Relaxed crystal structures

FeAsO4 (P21/c), relaxed in r2SCAN+U:
{"group": "P2_1/c", "cell": {"a": 5.928, "b": 4.477, "c": 5.291, "beta": 123.42}, "sites": [["Fe", "2a", 0, 0, 0], ["As", "2b", 0.5, 0, 0], ["O", "4e", 0.1755, 0.3279, 0.3055], ["O", "4e", 0.6392, 0.2831, 0.3137]]}
